Relaxed surfaces of Cs2As3Sb3Te (P-1)

Miller indices refer to the conventional cell with roughly a = 8.2 Å, b = 11.2 Å, c = 15.8 Å, alpha = 88.2°, beta = 83.3°, gamma = 87.5°. A slab's termination, or an adsorbate's site, needn't be the most stable one. Unless it was free, the lattice is the bulk crystal's, which may come from another functional.

A (010) slab (12 As, 8 Cs, 12 Sb and 4 Te atoms), relaxed in r2SCAN+rVV10 with the first 18 atoms held:
36
Lattice="7.9 0 0 -1.446 15.6208 0 0 0 26.8107" pbc="T T F"
Cs 0.428 14.71 11.336
Cs 6.062 5.504 11.395
As -0.178 8.928 11.576
Te 4.252 14.649 11.62
As -0.159 2.286 11.714
As 0.868 11.026 11.907
Te 1.962 7.318 12.079
As 5.5 1.642 12.263
Cs 4.97 11.118 13.069
Cs 2.464 3.797 13.741
As 1.934 13.273 14.548
Te 5.472 7.596 14.731
As 6.566 3.889 14.904
As -0.307 12.629 15.097
Te 3.182 0.266 15.19
As -0.288 5.987 15.234
Cs 1.372 9.411 15.415
Cs 7.006 0.205 15.474
Sb 1.64 9.14 8.184
Sb 5.074 1.852 8.427
Cs 1.832 5.173 8.831
Sb 4.888 14.923 8.959
Sb -0.067 1.781 9.199
As -0.533 8.407 9.283
Sb 2.598 11.096 10.015
Sb 3.662 8.389 10.179
As 3.909 2.369 10.644
As 3.525 12.546 16.166
Sb 3.772 6.526 16.631
Sb 4.836 3.819 16.795
As 0.067 6.508 17.527
Sb -0.399 13.134 17.611
Sb 1.1 15.613 17.851
Cs 5.602 9.741 17.979
Sb 2.36 13.062 18.383
Sb 5.794 5.775 18.627

A (121) slab (36 As, 24 Cs, 36 Sb and 12 Te atoms), relaxed in r2SCAN+rVV10 with the first 70 atoms held:
108
Lattice="16.9016 0 0 -6.1262 18.2439 0 0 0 33.5602" pbc="T T F"
Te 6.279 1.862 12.474
Sb 3.211 13.114 12.658
Te 9.222 15.444 12.714
Sb 10.172 8.104 12.769
As -5.34 16.767 12.955
As 3.212 7.206 13.182
Sb 1.679 9.233 13.415
As 4.581 16.982 13.585
As 10.129 5.69 13.657
Cs 13.918 4.713 13.815
As 2.242 16.904 13.947
Sb -4.308 13.175 13.976
Sb 5.322 14.571 14.046
Cs 1.619 2.277 14.079
Cs -0.53 12.482 14.111
Cs -1.555 16.967 14.23
Sb 9.706 13.341 14.423
Sb 12.03 9.409 14.559
Cs 6.39 5.782 14.752
Cs 9.342 2.229 14.903
Sb -0.487 8.179 14.935
Cs 5.365 10.267 14.871
As 2.592 5.845 15.035
Sb 9.143 9.574 15.005
Cs 7.818 18.037 15.167
As -5.295 17.059 15.325
As 0.253 5.767 15.397
Sb 3.156 13.517 15.567
As 1.623 15.544 15.8
As 10.174 5.982 16.027
Sb 11.564 14.645 16.213
Te 12.514 7.306 16.267
Sb 1.624 9.636 16.324
Te 4.682 2.643 16.507
As 8.723 7.749 16.744
As -0.779 2.444 16.816
Te 3.262 7.549 17.053
Sb 6.32 0.557 17.236
Te 12.332 2.887 17.293
Sb 7.156 13.792 17.347
As 14.671 4.21 17.533
As 0.195 12.893 17.76
Sb -1.338 14.92 17.993
As 7.691 4.426 18.164
As 7.113 11.378 18.236
Cs 10.902 10.4 18.394
As 5.352 4.347 18.525
Sb 15.703 0.619 18.555
Sb 8.431 2.014 18.625
Cs -1.398 7.964 18.657
Cs -3.547 18.169 18.689
Cs 1.554 4.411 18.809
Sb 12.816 0.784 19.001
Sb 9.013 15.096 19.138
Cs 3.374 11.469 19.33
Cs 2.348 15.955 19.449
Cs 6.325 7.916 19.482
Sb -3.504 13.866 19.514
As -0.424 11.533 19.614
Sb 6.126 15.262 19.584
Cs 10.927 5.48 19.745
As 14.716 4.503 19.903
As -2.763 11.454 19.975
Sb 6.266 0.96 20.145
As 4.733 2.987 20.378
As 7.158 11.67 20.605
Sb 14.673 2.088 20.792
Te 9.498 12.993 20.846
Sb -1.393 15.323 20.903
Te 1.665 8.331 21.086
Sb 13.209 2.188 8.106
As 6.351 1.676 8.58
Sb 4.842 3.699 8.845
As 7.044 18.136 9.232
Cs 10.914 17.236 9.427
Sb 15.053 3.675 9.776
Cs 9.383 0.121 10.16
Sb 12.204 3.885 10.187
As 5.69 0.234 10.344
Sb 2.636 2.617 10.285
Cs 8.384 4.487 10.459
Cs 6.095 14.971 10.465
As 3.348 0.204 10.692
As 13.21 0.409 11.557
Te 15.551 1.742 11.658
Sb 4.712 4.017 11.769
Te 1.586 15.198 11.92
As 11.73 2.215 12.07
As -3.885 15.011 12.239
As 5.703 13.426 21.321
As 13.116 7.978 21.49
Te 0.232 13.239 21.641
Sb 3.232 6.176 21.791
Te 9.295 8.451 21.902
As 11.636 9.783 22.003
As 4.596 9.988 22.868
Cs -0.44 5.706 23.101
Cs -4.277 13.466 23.096
As 2.254 9.959 23.216
Sb 5.308 7.576 23.275
Sb 12.642 6.308 23.373
Cs -1.439 10.072 23.401
Sb 9.793 6.518 23.784
Cs 7.805 11.201 24.133
As 11.676 10.301 24.328
Sb 3.102 6.494 24.715
As 1.593 8.517 24.98
Sb 11.637 8.005 25.454

A (101) slab (24 As, 16 Cs, 24 Sb and 8 Te atoms), relaxed in r2SCAN+rVV10 with the first 24 atoms held:
72
Lattice="11.4477 0 0 0.137 16.901 0 0 0 30.5178" pbc="T T F"
Sb 0.938 1.671 12.9
As 9.072 14.643 13.009
Sb 2.906 16.391 12.969
Te 4.464 12.478 13.07
Te 4.871 3.223 13.736
As 4.549 8.687 13.711
Cs 8.328 10.86 13.697
Sb 1.831 12.016 13.727
Sb 2.066 9.126 14.127
Cs 1.512 5.353 14.601
Sb 3.023 1.6 14.968
Cs 6.005 15.456 15.031
Sb 9.464 3.227 15.55
Cs 6.619 6.272 15.487
Cs 11.112 16.375 15.917
Sb 10.558 12.601 16.39
Te 7.615 1.603 16.782
Sb 10.792 9.712 16.791
Cs 4.295 10.867 16.821
As 8.075 13.041 16.807
Te 8.16 9.249 17.448
Sb 9.717 5.336 17.549
As 3.551 7.084 17.508
Sb 0.101 3.156 17.618
Sb 9.367 6.32 8.185
Cs 6.397 9.047 8.528
Cs 10.545 2.477 8.902
Sb 10.373 15.539 9.057
Te 7.368 4.789 9.288
Sb 10.625 12.704 9.513
As 7.902 16.034 9.459
Cs 4.007 13.904 9.633
Te 8 12.21 10.131
As 3.343 10.093 10.215
Sb 11.366 6.118 10.313
Sb 9.654 8.377 10.266
Cs 4.022 6.321 10.972
As 4.293 2.54 11.14
As 2.001 3.183 11.145
As 4.585 0.2 11.314
As 7.396 14.594 11.292
Sb 1.176 10.172 11.607
Sb 11.245 14.566 11.629
As 7.738 7.69 11.837
As 7.917 5.33 11.899
As 5.046 10.143 11.88
As 10.187 4.619 12.021
Cs 8.06 1.47 12.281
Cs 4.426 3.356 18.237
As 2.299 0.207 18.497
As 7.577 11.585 18.638
As 4.706 16.398 18.619
As 4.886 14.037 18.681
Sb 1.378 7.162 18.889
Sb 11.447 11.555 18.911
As 7.901 4.627 19.204
As 5.227 7.133 19.226
As 10.485 1.644 19.373
As 8.193 2.287 19.378
Cs 8.601 15.407 19.546
Sb 1.257 15.61 20.205
As 9.28 11.635 20.303
Sb 2.969 13.351 20.252
Te 4.623 9.517 20.387
Cs 8.617 7.823 20.885
Sb 1.998 9.024 21.005
As 4.721 5.693 21.059
Te 5.118 0.037 21.229
Sb 2.251 6.189 21.461
Cs 1.941 2.349 21.616
Cs 6.227 12.681 21.99
Sb 3.256 15.408 22.333

A (11-1) slab (24 As, 16 Cs, 24 Sb and 8 Te atoms), relaxed in r2SCAN+rVV10 with the first 37 atoms held:
72
Lattice="13.7222 0 0 -4.8902 17.534 0 0 0 31.2031" pbc="T T F"
Cs 2.8 3.949 12.416
Sb 5.032 0.191 13.043
As 6.115 12.853 13.239
Cs 4.365 16.568 13.221
As 2.504 0.35 13.441
Sb 0.534 14.855 13.388
Sb 3.574 7.56 13.688
As -0.287 7.64 13.992
Sb 7.262 3.168 14.058
Sb 7.087 6.052 14.162
Te -1.99 14.108 14.189
As 9.758 2.735 14.508
Cs 10.564 10.378 14.549
Sb 3.99 12.747 14.649
Te 9.691 6.606 14.86
As 7.838 13.035 14.872
Te 0.313 5.374 15.328
As -2.724 16.478 15.316
Sb 1.123 16.766 15.539
Cs 13.163 1.602 15.639
As 0.246 9.244 15.679
Sb 2.917 5.928 16.026
Te 7.104 15.405 15.998
Sb 2.742 8.811 16.13
As 10.292 4.339 16.196
Sb 6.43 4.419 16.5
As 7.5 11.629 16.747
Sb 4.58 14.659 16.8
As -1.001 16.66 16.949
Cs 0.749 12.945 16.967
Sb 4.972 11.789 17.145
Cs 7.204 8.031 17.772
Cs 9.192 0.891 17.895
As 8.586 4.485 17.872
As 10.781 10.49 18.184
Cs -3.548 14.083 18.161
Cs -1.56 6.944 18.284
Sb 11.923 0.012 8.295
Sb 11.48 2.875 8.301
As -4.2 17.357 8.773
Te 0.257 3.703 9.027
As 1.038 1.518 10.375
Sb 10.899 1.289 10.659
Cs 8.836 15.474 11.836
Cs 11.656 4.934 11.883
As 13.028 1.525 12.061
As 1.4 7.48 12.319
Cs 1.442 11.034 12.421
Sb 0.742 3.297 18.954
As 1.743 15.862 19.142
Sb 1.323 0.452 19.188
Cs 4.983 1.827 19.156
As 11.927 3.234 19.25
Sb -0.842 10.588 19.642
Te 7.622 17.044 19.677
As 8.998 10.644 19.786
Cs 6.144 13.385 20.429
As 3.585 16.1 20.643
Sb -0.251 15.658 20.736
As 11.599 1.66 21.024
Te 9.574 8.399 21.196
As 9.465 12.284 21.439
Sb 1.62 2.294 21.472
Cs 9.493 4.507 21.712
Te 7.726 0.969 21.781
Sb -1.599 9.017 21.968
Sb -1.795 11.915 21.99
As 3.453 14.678 22.496
Cs -3.725 16.024 22.677
Sb 5.322 0.113 22.776
As 13.176 1.943 22.754
Sb 1.005 14.83 23.165

A (11-1) slab (36 As, 24 Cs, 36 Sb and 12 Te atoms), relaxed in r2SCAN+rVV10 with the first 39 atoms held:
108
Lattice="13.7222 0 0 -4.8902 17.534 0 0 0 37.0709" pbc="T T F"
Sb 1.123 16.766 15.539
Cs 13.163 1.602 15.639
As 0.246 9.244 15.679
Sb 2.917 5.928 16.026
Te 7.104 15.405 15.998
Sb 2.742 8.811 16.13
As 10.292 4.339 16.196
Sb 6.43 4.419 16.5
As 7.5 11.629 16.747
Sb 4.58 14.659 16.8
As -1.001 16.66 16.949
Cs 0.749 12.945 16.967
Sb 4.972 11.789 17.145
Cs 7.204 8.031 17.772
Cs 9.192 0.891 17.895
As 8.586 4.485 17.872
As 10.781 10.49 18.184
Cs -3.548 14.083 18.161
Cs -1.56 6.944 18.284
Sb 0.672 3.186 18.91
Cs 4.895 2.029 19.089
As 1.755 15.848 19.107
Sb 1.064 0.316 19.255
As 11.866 3.345 19.308
Sb -0.786 10.555 19.556
Sb 2.902 6.163 19.926
As 9.075 10.635 19.86
Sb 2.727 9.047 20.03
Te 7.373 17.103 20.057
As 5.398 5.73 20.376
Cs 6.204 13.372 20.417
Sb -0.37 15.742 20.517
Te 5.331 9.601 20.727
As 3.478 16.03 20.74
As 11.529 1.939 21.184
Te 9.675 8.368 21.196
Sb 1.654 2.227 21.407
Cs 8.803 4.597 21.507
As 9.608 12.239 21.547
Sb 11.793 0.01 8.282
Sb 11.458 2.889 8.318
As -4.332 17.264 8.73
Te 0.265 3.623 9.042
As 0.978 1.389 10.349
Sb 10.834 1.302 10.659
Cs 8.881 15.375 11.833
Cs 11.657 4.91 11.907
As 12.981 1.437 12.05
As 1.338 7.435 12.327
Cs 2.602 3.846 12.432
Cs 1.451 10.994 12.472
Sb 4.973 0.063 12.99
As 6.165 12.837 13.212
Cs 4.445 16.58 13.277
As 2.464 0.247 13.455
Sb 0.525 14.788 13.453
Sb 3.532 7.561 13.652
As -0.308 7.614 14.03
Sb 7.26 3.143 14.078
Sb 7.064 6.043 14.175
Te -1.952 13.966 14.273
As 9.756 2.741 14.518
Cs 10.444 10.302 14.623
Sb 4.07 12.759 14.635
Te 9.665 6.602 14.846
As 7.845 13.057 14.869
Te 0.295 5.358 15.413
As -2.739 16.443 15.354
Te 7.645 0.844 21.837
Sb -1.442 8.905 21.873
Sb -1.624 11.803 21.989
As 5.947 7.338 22.068
Sb 2.094 7.41 22.387
As 3.152 14.633 22.62
Sb 5.116 0.125 22.671
As -0.461 2.097 22.815
Cs -3.633 15.995 22.903
Sb 0.627 14.796 23.007
Cs 3.01 11.086 23.568
Cs 4.789 3.88 23.725
As 4.245 7.478 23.766
Cs 5.85 17.095 24.014
As 6.35 13.459 24.089
Cs 7.785 9.939 24.188
Sb 10.092 6.295 24.818
As 2.261 1.35 25.018
Cs 0.587 4.855 25.011
Sb 10.669 3.449 25.06
As 7.548 6.224 25.064
Te 8.128 2.499 25.489
Sb 8.479 13.56 25.504
As 4.601 13.673 25.717
Cs 1.762 16.371 26.313
As 4.107 1.596 26.513
Sb 0.265 1.161 26.61
As 7.186 4.641 26.824
Te 5.174 11.44 27.149
As 5.118 15.34 27.323
Sb 10.918 5.288 27.352
Te 3.353 4.003 27.634
Cs 5.153 7.522 27.584
Sb 7.585 14.944 27.844
Sb 7.742 12.045 27.871
As 3.967 0.18 28.369
Cs 10.48 1.483 28.541
Sb 0.95 3.158 28.638
As 8.724 4.926 28.587
Sb 1.521 0.341 29.042
